Relaxed point defects in BaTaNbSe4 (Pbcm)

Each is one defect in a periodic cell, named by the atoms that it adds and removes. Nearby atoms may have rearranged, and its site needn't be the most stable one. Unless it was free, the lattice is the bulk crystal's, which may come from another functional.

One interstitial Ba atom (Ba17Nb16Se64Ta16, charge +1, atomic moments summing to 0.4 μB), loosely relaxed in r2SCAN:
113
Lattice="0 0 -14.1515 12.292 0 -7.0758 0 -16.2736 0" pbc="T T T"
Se 12.289 -13.883 -21.184
Se 12.275 -10.598 -21.206
Ba 11.101 -8.131 -19.468
Nb 11.242 -12.227 -19.428
Se 9.208 -5.658 -19.443
Ba 10.309 -16.218 -17.734
Ta 8.172 -12.226 -17.662
Se 12.254 -10.584 -17.653
Se 6.187 -5.71 -17.669
Se 12.286 -5.693 -17.704
Ta 10.285 -4.008 -17.703
Se 6.161 -2.427 -17.679
Se 6.161 -10.554 -17.624
Se 9.134 -13.896 -15.897
Nb 11.267 -12.279 -15.893
Nb 5.105 -12.239 -15.894
Se 3.101 -10.603 -15.886
Se 9.269 -10.638 -15.884
Ba 7.429 -8.131 -15.904
Se 3.163 -5.729 -15.92
Se 9.344 -5.641 -15.915
Nb 7.217 -4.06 -15.909
Se 9.24 -2.383 -15.915
Ba 5.025 -0.019 -15.906
Se 6.168 -10.561 -14.159
Se 6.183 -5.709 -14.154
Ta 4.135 -4.087 -14.156
Ba 10.294 -16.212 -14.084
Se 6.122 -13.848 -14.099
Ta 2.03 -12.218 -14.126
Ta 8.173 -12.236 -14.122
Se 12.259 -10.587 -14.128
Se 0.018 -5.706 -14.135
Se 12.284 -5.69 -14.117
Ta 10.285 -4.007 -14.123
Se 0.02 -2.414 -14.147
Se 6.159 -2.425 -14.14
Nb 11.243 -12.233 -12.36
Nb 5.114 -12.14 -12.361
Se 9.141 -10.589 -12.362
Se 2.977 -10.533 -12.377
Ba 4.96 -8.117 -12.414
Se 3.034 -5.709 -12.4
Se 9.207 -5.658 -12.392
Nb 7.176 -4.055 -12.365
Nb 1.052 -4.04 -12.377
Se 3.206 -2.467 -12.365
Ba 1.389 0.001 -12.437
Se 9.169 -13.853 -12.28
Se 3.138 -13.778 -12.333
Ba 11.096 -8.134 -12.335
Se 9.244 -2.39 -12.321
Ba 7.012 -16.27 -12.204
Se 0.085 -13.868 -10.592
Se 6.099 -13.779 -10.551
Ta 2.043 -12.164 -10.586
Ta 8.157 -12.178 -10.558
Se 12.274 -10.601 -10.58
Se 6.142 -10.504 -10.593
Se 6.165 -5.762 -10.626
Ta 4.115 -4.134 -10.599
Ta 10.276 -4.066 -10.6
Se 0.067 -2.396 -10.582
Se 6.127 -2.494 -10.541
Se 3.01 -13.789 -8.813
Se 9.106 -13.846 -8.81
Nb 11.249 -12.263 -8.818
Nb 5.086 -12.142 -8.819
Se 9.281 -10.573 -8.814
Se 3.079 -10.52 -8.81
Ba 7.351 -8.15 -8.828
Ba 1.11 -8.146 -8.825
Se 3.139 -5.773 -8.84
Se 9.348 -5.741 -8.841
Nb 7.208 -4.161 -8.834
Nb 1.047 -4.106 -8.833
Se 3.064 -2.506 -8.845
Se 9.174 -2.475 -8.842
Ba 4.89 -0.004 -8.799
Ba 11.069 -0.027 -8.812
Se 6.102 -13.768 -7.083
Ta 8.158 -12.17 -7.074
Ta 4.117 -4.129 -7.08
Ta 10.277 -4.065 -7.076
Se 6.134 -2.497 -7.129
Se 0.065 -2.387 -7.092
Se 0.083 -13.871 -7.04
Ta 2.044 -12.168 -7.042
Se 6.143 -10.5 -7.045
Se 6.162 -5.761 -7.046
Ba 6.991 -16.271 -5.451
Se 9.247 -2.385 -5.356
Se 3.144 -13.781 -5.286
Se 9.163 -13.845 -5.345
Nb 5.116 -12.135 -5.276
Se 9.141 -10.578 -5.265
Se 3.033 -5.702 -5.287
Nb 7.178 -4.056 -5.302
Nb 1.052 -4.032 -5.296
Se 3.209 -2.461 -5.318
Ba 1.393 -16.27 -5.21
Se 2.977 -10.534 -5.246
Ba 4.956 -8.112 -5.239
Se 0 -13.889 -3.521
Se 6.128 -13.841 -3.537
Ta 2.032 -12.22 -3.502
Se 0.022 -5.703 -3.541
Ta 4.137 -4.085 -3.522
Se 0.015 -2.409 -3.522
Ba 1.184 -8.164 -1.755
Nb 1.053 -4.085 -1.759
Se 3.065 -2.45 -1.766
Se 2.997 -13.878 -1.735

One interstitial Ta atom (Ba16Nb16Se64Ta17, charge +1), relaxed in r2SCAN:
113
Lattice="0 0 -14.1515 12.292 0 -7.0758 0 -16.2736 0" pbc="T T T"
Nb 11.271 -12.159 -19.455
Ba 11.105 -8.082 -19.461
Se 9.267 -2.414 -19.472
Se 9.24 -13.771 -19.449
Se 6.175 -13.799 -17.682
Ta 8.199 -12.127 -17.681
Se 6.141 -10.521 -17.681
Se 12.265 -5.69 -17.705
Ta 10.226 -4.057 -17.701
Se 12.242 -2.388 -17.665
Se 9.363 -10.434 -15.995
Nb 7.155 -4.118 -15.952
Ba 4.942 -0.026 -15.96
Se 3.046 -13.815 -15.894
Se 9.137 -13.72 -15.879
Nb 5.14 -12.174 -15.895
Nb 11.281 -12.175 -15.938
Se 3.121 -10.547 -15.896
Ba 7.322 -8.113 -15.935
Se 9.285 -5.719 -15.947
Se 9.141 -2.458 -15.931
Ba 10.991 -16.238 -15.8
Ta 8.158 -11.944 -14.218
Se 6.072 -10.44 -14.154
Se 6.09 -5.729 -14.177
Se 12.269 -5.698 -14.159
Ta 4.037 -4.092 -14.172
Ta 10.22 -4.083 -14.165
Se 6.073 -2.507 -14.224
Se 12.253 -2.425 -14.169
Se 0.002 -13.836 -14.144
Se 6.213 -13.825 -14.09
Ta 2.057 -12.19 -14.137
Se 12.273 -10.606 -14.091
Se 0.041 -10.538 -14.133
Ba 1.141 -16.256 -12.385
Se 10.208 -15.235 -12.377
Se 3.134 -13.813 -12.372
Ta 8.228 -13.83 -12.362
Nb 11.14 -12.337 -12.378
Nb 5.116 -12.123 -12.38
Se 2.989 -10.54 -12.372
Se 9.187 -10.454 -12.373
Ba 11.133 -8.06 -12.385
Ba 4.874 -8.036 -12.389
Se 2.942 -5.678 -12.397
Se 9.139 -5.715 -12.398
Nb 7.124 -4.088 -12.39
Nb 0.979 -4.007 -12.39
Se 9.241 -2.489 -12.396
Se 3.121 -2.418 -12.395
Ba 7.099 -0.35 -12.392
Se 6.204 -13.822 -10.662
Se 12.273 -10.604 -10.661
Se 0.003 -13.837 -10.609
Ta 2.055 -12.19 -10.613
Se 0.036 -10.537 -10.62
Se 6.067 -10.432 -10.603
Se 6.092 -5.731 -10.608
Se 12.271 -5.699 -10.625
Ta 4.037 -4.094 -10.614
Ta 10.219 -4.084 -10.623
Se 6.071 -2.508 -10.56
Se 12.249 -2.427 -10.615
Ta 8.153 -11.935 -10.528
Ba 10.991 -16.239 -8.968
Se 3.049 -13.811 -8.85
Se 9.137 -13.718 -8.875
Nb 5.146 -12.167 -8.856
Nb 1.002 -4.08 -8.851
Se 9.139 -2.459 -8.864
Se 3.002 -2.446 -8.855
Nb 11.281 -12.176 -8.817
Se 3.12 -10.548 -8.846
Ba 1.13 -8.148 -8.815
Ba 7.321 -8.111 -8.834
Se 3.102 -5.724 -8.838
Se 9.285 -5.719 -8.845
Nb 7.154 -4.12 -8.827
Ba 4.939 -0.025 -8.809
Se 9.363 -10.431 -8.747
Se 0.1 -13.787 -7.134
Se 6.174 -13.799 -7.072
Ta 2.091 -12.167 -7.081
Ta 8.198 -12.127 -7.074
Se 6.146 -10.517 -7.068
Se 6.106 -5.712 -7.061
Se 12.262 -5.688 -7.078
Ta 4.073 -4.064 -7.082
Ta 10.225 -4.056 -7.087
Se 6.121 -2.426 -7.086
Se 12.244 -2.387 -7.118
Ba 1.126 -16.248 -5.307
Ba 7.332 -16.248 -5.309
Se 3.124 -13.805 -5.297
Nb 5.115 -12.149 -5.304
Se 2.997 -10.524 -5.296
Se 9.162 -10.513 -5.298
Ba 4.931 -8.086 -5.306
Se 2.995 -5.678 -5.321
Se 9.157 -5.678 -5.322
Nb 1.002 -4.035 -5.315
Nb 7.154 -4.041 -5.314
Se 3.118 -2.41 -5.319
Se 6.11 -5.712 -3.569
Ta 4.073 -4.065 -3.553
Se 0.104 -13.786 -3.465
Ta 2.092 -12.166 -3.516
Se 6.119 -2.427 -3.546
Ba 1.129 -8.15 -1.801
Se 3.101 -5.723 -1.801
Nb 1.001 -4.079 -1.777
Se 3.003 -2.446 -1.787

One interstitial Ta atom (Ba16Nb16Se64Ta17, charge -1), loosely relaxed in r2SCAN:
113
Lattice="0 0 -14.1515 12.292 0 -7.0758 0 -16.2736 0" pbc="T T T"
Se 12.253 -5.734 -21.175
Se 9.293 -13.871 -19.457
Se 9.284 -2.388 -19.48
Nb 11.281 -12.214 -19.437
Se 9.178 -5.656 -19.429
Ba 11.069 -8.144 -19.215
Ta 8.133 -12.235 -17.764
Se 6.159 -10.556 -17.656
Se 12.27 -5.642 -17.668
Ta 10.227 -3.989 -17.677
Se 6.121 -13.891 -17.649
Ba 11.094 -16.257 -15.909
Se 9.214 -13.702 -15.879
Nb 11.618 -12.441 -15.898
Nb 5.107 -12.229 -15.899
Se 3.099 -10.571 -15.892
Se 10.271 -8.508 -15.86
Ba 7.243 -8.084 -15.91
Se 3.122 -5.739 -15.919
Se 9.175 -5.531 -15.921
Nb 7.103 -3.99 -15.915
Se 9.121 -2.339 -15.922
Ba 4.9 -0.036 -15.92
Ta 9.56 -10.923 -15.835
Se 12.265 -5.639 -14.157
Ta 10.226 -3.988 -14.157
Se 6.085 -13.91 -14.144
Se 0.01 -13.842 -14.148
Ta 2.048 -12.203 -14.12
Se 0 -10.554 -14.108
Se 6.157 -10.563 -14.132
Se 6.122 -5.672 -14.138
Ta 4.071 -4.07 -14.147
Se 6.079 -2.387 -14.124
Ta 8.105 -12.272 -13.979
Ba 11.065 -8.143 -12.583
Ba 1.232 -0.032 -12.485
Ba 7.301 -16.253 -12.386
Se 3.15 -13.871 -12.406
Nb 5.115 -12.202 -12.37
Nb 11.275 -12.22 -12.37
Se 9.154 -10.58 -12.35
Ba 4.948 -8.126 -12.379
Se 3.011 -5.692 -12.371
Se 9.175 -5.652 -12.411
Nb 1.02 -4.028 -12.372
Nb 7.166 -4.019 -12.375
Se 3.15 -2.433 -12.368
Se 9.28 -2.386 -12.357
Se 9.293 -13.892 -12.3
Se 3.017 -10.575 -12.344
Se 0.089 -13.992 -10.719
Se 12.253 -5.732 -10.653
Se 6.165 -13.862 -10.601
Ta 2.112 -12.29 -10.623
Ta 8.202 -12.218 -10.575
Se 0.123 -10.668 -10.586
Se 6.151 -10.574 -10.58
Se 12.286 -10.561 -10.616
Se 6.144 -5.715 -10.626
Ta 4.104 -4.071 -10.604
Ta 10.232 -4.066 -10.61
Se 0.001 -2.371 -10.61
Se 6.136 -2.425 -10.593
Se 12.267 -2.443 -10.577
Se 3.048 -13.912 -8.817
Se 9.153 -13.852 -8.811
Nb 5.133 -12.256 -8.82
Nb 11.259 -12.214 -8.822
Se 3.12 -10.644 -8.812
Se 9.259 -10.578 -8.814
Ba 1.18 -8.152 -8.827
Ba 7.33 -8.156 -8.828
Se 3.128 -5.699 -8.84
Se 9.283 -5.718 -8.843
Nb 7.168 -4.097 -8.836
Nb 1.028 -4.036 -8.836
Se 9.161 -2.452 -8.843
Se 3.052 -2.432 -8.844
Ba 5.005 -0.024 -8.825
Ba 11.067 -0.02 -8.832
Ta 8.203 -12.216 -7.055
Se 0.123 -10.671 -7.056
Se 6.156 -10.573 -7.057
Se 6.141 -5.714 -7.05
Ta 4.105 -4.068 -7.075
Ta 10.234 -4.067 -7.071
Se 0.001 -2.367 -7.067
Se 6.142 -2.424 -7.08
Se 12.271 -2.443 -7.097
Se 6.166 -13.86 -7.036
Ta 2.108 -12.294 -7.014
Se 0.091 -13.999 -6.934
Ba 7.319 -16.248 -5.275
Nb 5.124 -12.199 -5.268
Se 3.017 -10.584 -5.287
Se 9.16 -10.574 -5.282
Ba 4.943 -8.124 -5.284
Se 3.01 -5.688 -5.316
Nb 1.016 -4.026 -5.301
Nb 7.169 -4.021 -5.299
Se 3.149 -2.432 -5.314
Se 3.157 -13.872 -5.221
Ba 1.23 -0.033 -5.174
Se 6.08 -2.388 -3.558
Se 0.01 -13.841 -3.498
Ta 2.046 -12.206 -3.516
Se 6.124 -5.673 -3.541
Ta 4.072 -4.07 -3.533
Ba 1.095 -8.151 -1.759
Nb 0.998 -4.129 -1.761
Se 2.98 -2.464 -1.767
Se 2.985 -13.838 -1.741

One interstitial Ta atom (Ba16Nb16Se64Ta17, charge -3), loosely relaxed in r2SCAN:
113
Lattice="0 0 -14.1515 12.292 0 -7.0758 0 -16.2736 0" pbc="T T T"
Se 12.229 -13.855 -21.176
Nb 11.195 -12.16 -19.453
Ba 11.104 -8.152 -19.464
Se 9.251 -5.678 -19.43
Se 9.357 -2.412 -19.435
Ta 8.1 -12.259 -17.773
Se 12.233 -13.846 -17.713
Se 6.229 -5.724 -17.67
Ta 10.327 -4.056 -17.663
Se 6.233 -2.434 -17.688
Se 12.209 -10.536 -17.648
Se 9.078 -13.99 -16.087
Nb 4.971 -12.361 -15.979
Ba 4.952 -0.056 -16.037
Ba 11.16 -16.269 -15.888
Nb 11.191 -12.256 -15.943
Se 9.142 -10.693 -15.946
Se 3.24 -5.701 -15.87
Se 9.373 -5.682 -15.876
Nb 7.254 -4.065 -15.898
Se 3.099 -2.453 -15.897
Se 9.248 -2.419 -15.917
Ba 7.407 -8.163 -15.743
Ta 7.775 -12.45 -14.424
Se 5.946 -10.676 -14.29
Ta 1.977 -12.238 -14.166
Se 6.23 -2.355 -14.156
Se 5.813 -14.082 -14.131
Se 12.102 -10.529 -14.108
Se 0.07 -5.71 -14.097
Se 6.227 -5.639 -14.094
Ta 4.194 -4.021 -14.115
Ta 10.346 -3.993 -14.127
Se 0.064 -2.421 -14.121
Ta 9.396 -10.95 -13.157
Se 9.307 -13.663 -12.605
Se 8.281 -8.704 -12.639
Ba 1.185 -16.262 -12.373
Ba 7.461 -16.119 -12.39
Nb 4.994 -12.222 -12.441
Se 2.917 -10.551 -12.407
Ba 5.031 -8.195 -12.444
Se 3.137 -5.657 -12.357
Nb 7.285 -3.96 -12.365
Se 3 -13.817 -12.343
Se 9.326 -5.538 -12.346
Nb 1.112 -4.034 -12.344
Se 3.213 -2.383 -12.348
Se 9.41 -2.315 -12.349
Nb 11.502 -12.27 -12.201
Ba 11.209 -8.07 -12.18
Ta 8.188 -12.187 -10.815
Se 6.115 -13.861 -10.68
Se 6.12 -10.619 -10.688
Se 6.214 -5.659 -10.66
Ta 1.955 -12.18 -10.606
Se 0.065 -5.72 -10.601
Ta 4.184 -4.033 -10.588
Ta 10.352 -3.988 -10.566
Se 0.073 -2.419 -10.568
Se 6.225 -2.37 -10.585
Ba 7.422 -8.193 -9.098
Se 9.107 -13.863 -8.992
Se 9.278 -10.622 -9.01
Ba 4.955 -16.231 -8.887
Nb 11.275 -12.283 -8.887
Nb 5.054 -12.244 -8.906
Se 3.07 -10.567 -8.859
Se 2.93 -13.837 -8.85
Ba 1.172 -8.159 -8.762
Se 3.22 -5.724 -8.839
Se 9.37 -5.695 -8.84
Nb 1.11 -4.095 -8.816
Nb 7.242 -4.082 -8.84
Se 3.106 -2.45 -8.806
Se 9.226 -2.436 -8.793
Ba 11.092 -0.003 -8.764
Ta 8.182 -12.205 -7.178
Se 6.146 -10.555 -7.185
Se 0.003 -13.875 -7.079
Se 6.141 -13.835 -7.132
Ta 1.973 -12.174 -7.085
Se 12.239 -10.579 -7.106
Se 6.229 -5.736 -7.084
Ta 4.185 -4.082 -7.055
Se 0.11 -2.399 -7.064
Se 6.2 -2.425 -7.09
Se 0.06 -5.681 -7.012
Ta 10.322 -4.063 -7.044
Se 3.105 -13.812 -5.375
Se 9.22 -13.817 -5.406
Nb 5.089 -12.169 -5.371
Se 9.072 -10.55 -5.356
Ba 7.362 -16.251 -5.35
Ba 1.227 -16.235 -5.295
Se 2.976 -10.538 -5.312
Ba 5.063 -8.164 -5.326
Se 3.117 -5.693 -5.275
Nb 7.245 -4.053 -5.305
Nb 1.126 -4.016 -5.263
Se 3.242 -2.411 -5.283
Se 6.069 -13.903 -3.653
Ta 2.027 -12.264 -3.54
Se 6.076 -10.6 -3.52
Se 0.07 -10.549 -3.451
Se 0.09 -5.657 -3.487
Ta 4.192 -4.068 -3.51
Se 0.109 -2.381 -3.469
Se 0.062 -14.033 -3.433
Se 2.894 -13.959 -1.768
Se 3.067 -10.655 -1.788
Ba 1.28 -8.157 -1.698
Nb 1.114 -4.079 -1.712

One interstitial Ta atom (Ba16Nb16Se64Ta17, charge -2, atomic moments summing to 0.5 μB), loosely relaxed in r2SCAN:
113
Lattice="0 0 -14.1515 12.292 0 -7.0758 0 -16.2736 0" pbc="T T T"
Se 12.29 -10.548 -21.188
Se 12.251 -5.739 -21.173
Se 9.282 -2.388 -19.48
Se 9.298 -13.87 -19.449
Nb 11.292 -12.216 -19.443
Se 9.165 -10.58 -19.425
Se 9.177 -5.658 -19.427
Ba 11.07 -8.153 -19.208
Ta 8.13 -12.228 -17.748
Se 12.27 -5.641 -17.667
Ta 10.227 -3.988 -17.676
Se 6.122 -13.898 -17.647
Se 6.153 -10.556 -17.646
Ba 11.113 -16.244 -15.906
Se 9.22 -13.695 -15.868
Nb 11.634 -12.447 -15.909
Nb 5.088 -12.238 -15.898
Se 3.096 -10.567 -15.893
Se 10.274 -8.51 -15.865
Ba 7.249 -8.097 -15.907
Se 3.125 -5.744 -15.916
Se 9.177 -5.532 -15.92
Nb 7.107 -3.989 -15.913
Se 9.124 -2.335 -15.919
Ba 4.88 -0.024 -15.913
Ta 9.565 -10.931 -15.816
Se 0.009 -13.843 -14.155
Se 12.266 -5.641 -14.159
Ta 10.225 -3.989 -14.154
Se 6.08 -13.917 -14.142
Ta 2.044 -12.2 -14.122
Se 6.141 -10.556 -14.142
Se 6.126 -5.674 -14.138
Ta 4.072 -4.073 -14.146
Se 6.078 -2.387 -14.126
Ta 8.084 -12.26 -13.983
Ba 11.068 -8.15 -12.591
Ba 1.231 -0.028 -12.505
Ba 7.299 -16.245 -12.397
Se 3.151 -13.871 -12.408
Nb 5.111 -12.197 -12.377
Nb 11.275 -12.212 -12.373
Se 9.151 -10.575 -12.353
Ba 4.949 -8.134 -12.384
Se 3.012 -5.694 -12.369
Se 9.174 -5.656 -12.41
Nb 1.019 -4.029 -12.372
Nb 7.166 -4.018 -12.376
Se 3.148 -2.434 -12.369
Se 9.279 -2.386 -12.354
Se 9.296 -13.886 -12.307
Se 3.014 -10.573 -12.345
Se 0.096 -14 -10.728
Se 12.252 -5.739 -10.653
Se 6.167 -13.862 -10.605
Ta 2.115 -12.29 -10.625
Ta 8.204 -12.213 -10.578
Se 0.127 -10.669 -10.591
Se 6.149 -10.572 -10.582
Se 12.285 -10.553 -10.618
Se 6.143 -5.716 -10.627
Ta 4.103 -4.07 -10.603
Ta 10.23 -4.071 -10.609
Se 0.001 -2.368 -10.611
Se 6.136 -2.424 -10.593
Se 12.266 -2.446 -10.575
Se 3.052 -13.912 -8.819
Se 9.152 -13.846 -8.813
Nb 5.136 -12.256 -8.82
Nb 11.257 -12.21 -8.826
Se 3.126 -10.642 -8.814
Se 9.258 -10.572 -8.812
Ba 1.178 -8.159 -8.834
Ba 7.32 -8.162 -8.833
Se 3.127 -5.698 -8.84
Se 9.28 -5.722 -8.842
Nb 7.169 -4.1 -8.836
Nb 1.029 -4.035 -8.835
Se 9.16 -2.454 -8.842
Se 3.053 -2.428 -8.841
Ba 5.013 -0.014 -8.825
Ba 11.067 -0.011 -8.835
Ta 8.207 -12.214 -7.052
Se 0.127 -10.67 -7.061
Se 6.158 -10.572 -7.054
Ta 4.105 -4.069 -7.074
Ta 10.231 -4.072 -7.071
Se 0 -2.368 -7.063
Se 6.142 -2.423 -7.078
Se 12.267 -2.447 -7.101
Se 6.17 -13.862 -7.034
Ta 2.112 -12.291 -7.018
Se 6.141 -5.716 -7.048
Se 0.095 -13.995 -6.933
Ba 7.317 -16.241 -5.268
Nb 5.126 -12.198 -5.263
Se 3.019 -10.583 -5.29
Ba 4.948 -8.133 -5.273
Se 3.012 -5.692 -5.315
Nb 1.016 -4.03 -5.3
Nb 7.169 -4.021 -5.296
Se 3.146 -2.436 -5.311
Se 3.158 -13.868 -5.223
Ba 1.233 -0.026 -5.171
Se 6.079 -2.387 -3.553
Se 0.008 -13.837 -3.504
Ta 2.043 -12.202 -3.517
Se 6.129 -5.675 -3.537
Ta 4.074 -4.074 -3.53
Ba 1.098 -8.156 -1.757
Nb 0.999 -4.135 -1.76
Se 2.977 -2.47 -1.766
Se 2.968 -13.841 -1.743

One interstitial Nb atom (Ba16Nb17Se64Ta16, charge +1), loosely relaxed in r2SCAN:
113
Lattice="0 0 -14.1515 12.292 0 -7.0758 0 -16.2736 0" pbc="T T T"
Se 12.289 -2.425 -21.208
Nb 11.307 -12.215 -19.485
Se 9.251 -13.783 -19.395
Ba 11.095 -8.129 -19.441
Se 9.311 -2.417 -19.433
Se 6.271 -13.75 -17.676
Se 6.161 -10.541 -17.679
Se 12.267 -5.709 -17.682
Se 12.277 -2.435 -17.655
Ta 8.321 -12.032 -17.623
Ta 10.224 -4.075 -17.648
Se 9.275 -9.264 -16.972
Se 9.172 -13.85 -15.953
Ba 4.978 -0.017 -15.978
Nb 11.32 -12.315 -15.876
Nb 5.151 -12.208 -15.902
Se 3.137 -10.571 -15.9
Se 3.165 -5.69 -15.895
Se 9.203 -5.709 -15.885
Nb 7.14 -4.052 -15.89
Se 9.153 -2.437 -15.899
Ba 11.101 -0.048 -15.904
Ba 6.822 -7.98 -15.83
Nb 9.8 -10.372 -14.918
Se 0.036 -13.88 -14.16
Se 6.106 -13.909 -14.156
Ta 2.064 -12.216 -14.153
Ta 8.211 -12.362 -14.076
Se 6.241 -10.602 -14.116
Se 0.002 -5.704 -14.12
Se 12.266 -5.714 -14.127
Ta 10.224 -4.064 -14.139
Ta 4.076 -4.022 -14.116
Se 6.116 -2.378 -14.128
Se 12.282 -2.436 -14.144
Se 6.103 -5.615 -14.044
Se 3.135 -13.847 -12.391
Nb 5.15 -12.217 -12.375
Se 3.03 -10.59 -12.372
Se 3.03 -5.68 -12.364
Se 9.153 -5.658 -12.358
Nb 1.029 -4.04 -12.352
Se 9.312 -2.396 -12.363
Ba 1.2 -0.017 -12.391
Ba 7.313 -0.009 -12.354
Se 9.332 -13.929 -12.33
Nb 11.3 -12.221 -12.341
Se 9.202 -10.568 -12.336
Ba 4.942 -8.124 -12.285
Ba 11.109 -8.017 -12.273
Nb 7.179 -3.99 -12.332
Se 3.143 -2.414 -12.326
Se 0.035 -13.911 -10.656
Se 6.147 -13.882 -10.596
Ta 2.068 -12.251 -10.617
Ta 8.2 -12.278 -10.616
Se 0.054 -10.64 -10.602
Se 6.176 -10.6 -10.585
Se 6.156 -5.699 -10.597
Ta 4.105 -4.073 -10.58
Ta 10.254 -4.054 -10.592
Se 6.131 -2.41 -10.56
Nb 11.283 -12.261 -8.851
Se 9.26 -10.644 -8.873
Ba 1.134 -8.131 -8.863
Se 3.003 -13.87 -8.82
Se 9.164 -13.913 -8.848
Nb 5.117 -12.251 -8.828
Se 3.105 -10.604 -8.841
Ba 7.374 -8.139 -8.824
Se 3.144 -5.735 -8.824
Se 9.308 -5.705 -8.827
Nb 1.022 -4.107 -8.823
Nb 7.185 -4.084 -8.821
Se 3.019 -2.468 -8.82
Se 9.181 -2.442 -8.822
Ba 11.133 -0.056 -8.846
Ba 4.935 -0.045 -8.812
Ta 8.18 -12.269 -7.125
Ta 2.058 -12.227 -7.059
Se 6.172 -10.581 -7.092
Se 6.159 -5.706 -7.057
Ta 4.109 -4.079 -7.06
Ta 10.257 -4.061 -7.053
Se 6.141 -2.419 -7.071
Se 0.043 -13.896 -7.025
Se 6.131 -13.877 -7.04
Se 0.024 -10.524 -7.002
Se 9.202 -10.624 -5.491
Ba 7.367 -16.267 -5.304
Se 3.141 -13.83 -5.278
Nb 5.132 -12.172 -5.302
Se 3.012 -10.561 -5.299
Ba 4.973 -8.106 -5.347
Se 3.035 -5.684 -5.281
Se 9.18 -5.675 -5.293
Nb 1.033 -4.046 -5.293
Nb 7.188 -4.022 -5.304
Se 3.151 -2.422 -5.315
Ba 1.209 -0.024 -5.285
Se 6.114 -5.645 -3.566
Se 0.059 -13.871 -3.52
Ta 2.063 -12.197 -3.525
Se 0.021 -10.566 -3.502
Se 0.012 -5.689 -3.507
Ta 4.088 -4.032 -3.52
Se 0.008 -2.428 -3.518
Se 6.138 -2.401 -3.539
Se 3.041 -13.836 -1.772
Se 3.017 -2.407 -1.75
Ba 1.205 -8.122 -1.735
Nb 1.042 -4.076 -1.736
Se 0.028 -10.578 -0.019

One interstitial Nb atom (Ba16Nb17Se64Ta16, charge -1), relaxed in r2SCAN:
113
Lattice="0 0 -14.1515 12.292 0 -7.0758 0 -16.2736 0" pbc="T T T"
Se 12.273 -5.725 -21.211
Se 9.295 -2.399 -19.49
Nb 11.285 -12.227 -19.445
Ba 11.1 -8.157 -19.361
Se 9.189 -5.666 -19.436
Se 9.242 -13.79 -19.344
Se 9.173 -10.59 -19.325
Se 12.271 -5.648 -17.706
Ta 10.233 -4.001 -17.682
Se 6.222 -13.825 -17.64
Se 6.215 -10.563 -17.585
Ta 8.282 -12.17 -17.438
Se 10.274 -8.427 -16.278
Ba 4.913 -0.031 -15.997
Nb 11.375 -12.416 -15.903
Nb 5.102 -12.259 -15.887
Se 3.106 -10.59 -15.882
Ba 7.262 -8.058 -15.927
Se 3.134 -5.73 -15.93
Se 9.189 -5.529 -15.903
Nb 7.115 -3.986 -15.915
Se 9.137 -2.344 -15.925
Ba 11.172 -0.041 -15.922
Se 9.158 -13.975 -15.817
Nb 9.69 -10.577 -15.165
Se 12.263 -5.657 -14.168
Ta 4.074 -4.064 -14.154
Ta 10.232 -3.987 -14.153
Se 5.989 -13.988 -14.135
Ta 2.034 -12.232 -14.13
Se 0.007 -10.573 -14.129
Se 6.189 -10.62 -14.145
Se 6.123 -5.666 -14.143
Se 6.078 -2.378 -14.14
Ta 8.061 -12.443 -14.039
Se 9.163 -10.599 -12.478
Ba 11.078 -8.091 -12.494
Ba 1.211 -0.022 -12.496
Ba 7.289 -16.265 -12.394
Se 3.132 -13.878 -12.384
Nb 5.122 -12.229 -12.366
Nb 11.276 -12.229 -12.372
Ba 4.943 -8.152 -12.412
Se 3.019 -5.695 -12.382
Se 9.165 -5.649 -12.411
Nb 1.028 -4.028 -12.396
Nb 7.161 -4.011 -12.381
Se 3.149 -2.427 -12.377
Se 9.282 -2.384 -12.356
Se 9.3 -13.929 -12.276
Se 3.01 -10.611 -12.343
Se 0.059 -13.991 -10.7
Se 6.169 -13.863 -10.574
Ta 2.09 -12.306 -10.6
Ta 8.193 -12.228 -10.609
Se 0.098 -10.707 -10.584
Se 6.152 -10.578 -10.595
Se 12.275 -10.556 -10.617
Se 6.136 -5.719 -10.642
Se 12.267 -5.727 -10.647
Ta 4.101 -4.071 -10.613
Ta 10.236 -4.068 -10.615
Se 0.009 -2.391 -10.634
Se 6.131 -2.424 -10.592
Se 12.274 -2.436 -10.599
Ba 1.15 -8.141 -8.881
Se 9.282 -5.728 -8.852
Nb 1.03 -4.051 -8.853
Se 3.048 -2.434 -8.852
Ba 11.045 -0.019 -8.873
Se 3.042 -13.9 -8.79
Se 9.133 -13.831 -8.786
Nb 5.129 -12.24 -8.805
Nb 11.256 -12.218 -8.836
Se 3.101 -10.63 -8.826
Se 9.248 -10.579 -8.823
Ba 7.305 -8.155 -8.831
Se 3.131 -5.704 -8.85
Nb 7.164 -4.107 -8.844
Se 9.158 -2.462 -8.848
Ba 5.003 -0.021 -8.804
Se 12.277 -13.868 -7.088
Se 0.012 -10.621 -7.077
Se 6.137 -5.72 -7.053
Ta 4.106 -4.069 -7.083
Ta 10.24 -4.075 -7.083
Se 0.016 -2.388 -7.068
Se 6.148 -2.427 -7.084
Se 12.269 -2.437 -7.118
Se 0.068 -13.947 -6.991
Se 6.171 -13.83 -7.008
Ta 2.068 -12.26 -7.043
Ta 8.201 -12.19 -7.009
Se 6.163 -10.552 -7.033
Ba 7.361 -16.239 -5.278
Se 2.998 -10.564 -5.288
Se 3.025 -5.692 -5.321
Nb 1.026 -4.037 -5.308
Nb 7.181 -4.028 -5.311
Se 3.149 -2.428 -5.323
Se 3.152 -13.833 -5.244
Nb 5.136 -12.168 -5.247
Ba 4.967 -8.136 -5.243
Ba 1.23 -0.007 -5.221
Se 6.102 -2.393 -3.576
Se 0.011 -13.85 -3.51
Ta 2.032 -12.198 -3.519
Se 6.134 -5.664 -3.543
Ta 4.081 -4.063 -3.543
Se 2.972 -13.86 -1.764
Ba 1.137 -8.162 -1.778
Nb 1.011 -4.115 -1.777
Se 2.993 -2.455 -1.777
